Relaxed surfaces of RhRu7B16 (Imm2)

Miller indices refer to the conventional cell with roughly a = 5.7 Å, b = 9.3 Å, c = 8.1 Å. A slab's termination, or an adsorbate's site, needn't be the most stable one. Unless it was free, the lattice is the bulk crystal's, which may come from another functional.

A (110) slab (48 B, 3 Rh and 21 Ru atoms), relaxed in r2SCAN with the first 24 atoms held:
72
Lattice="6.7968 0 0 -1.9943 6.4976 0 0 0 27.5996" pbc="T T F"
B 1.664 1.973 12.097
B 5.602 2.701 12.115
B 4.068 5.218 12.1
B 1.21 5.954 12.1
Ru 4.981 0.563 12.583
Ru 3.524 3.188 12.574
Ru 0.587 3.811 12.566
Ru -0.865 6.447 12.574
B 0.05 1.788 13.049
B 5.304 4.304 13.049
B 2.448 5.033 13.033
B 2.907 1.054 13.051
B 1.992 0.352 14.54
B 0.45 2.876 14.538
B 4.402 3.589 14.533
B 2.864 6.136 14.54
Ru -0.084 0.846 15.018
Ru 3.774 1.456 15.013
Rh 2.311 4.086 15.018
Ru -0.633 4.713 15.022
B 1.7 1.953 15.498
B 5.631 2.686 15.496
B 4.108 5.217 15.496
B 1.222 5.939 15.503
B 4.943 3.117 7.224
B 1.236 0.88 7.347
B 3.621 4.106 7.327
B 4.145 0.145 7.373
B -0.234 3.378 7.355
Ru 6.055 1.3 7.744
Ru 3.061 1.943 7.723
Ru -1.307 5.175 7.733
Ru 1.621 4.571 7.807
B 0.539 6.401 7.938
B 3.427 5.695 8.036
B 1.023 2.471 8.093
B 2.902 1.089 9.628
B 0.02 1.804 9.631
B 5.317 4.354 9.647
B 2.437 5.053 9.659
Rh 4.748 2.266 10.203
Ru 1.823 2.929 10.179
Ru 0.35 5.555 10.173
Ru 4.228 6.178 10.161
B 4.144 0.141 10.603
B 1.292 0.889 10.6
B -0.247 3.412 10.583
B 3.699 4.133 10.596
B 3.602 0.525 16.993
B 0.754 1.268 17.004
B -0.813 3.786 17.009
B 3.155 4.511 17.045
Ru 5.469 1.726 17.428
Ru 2.558 2.367 17.418
Ru 1.068 4.98 17.412
Ru 4.947 5.632 17.382
B 1.997 0.326 17.935
B 0.468 2.859 17.932
B 2.885 6.099 17.949
B 4.404 3.572 17.953
B 1.888 5.446 19.493
B 2.372 1.542 19.632
B -0.515 2.239 19.572
Ru 5.636 0.138 19.842
Ru 1.286 3.353 19.781
Ru 4.216 2.748 19.877
Rh -0.153 5.994 19.885
B 3.686 0.588 20.233
B 0.758 1.287 20.229
B -0.712 3.819 20.298
B 3.14 4.569 20.276
B 4.763 4.813 20.352
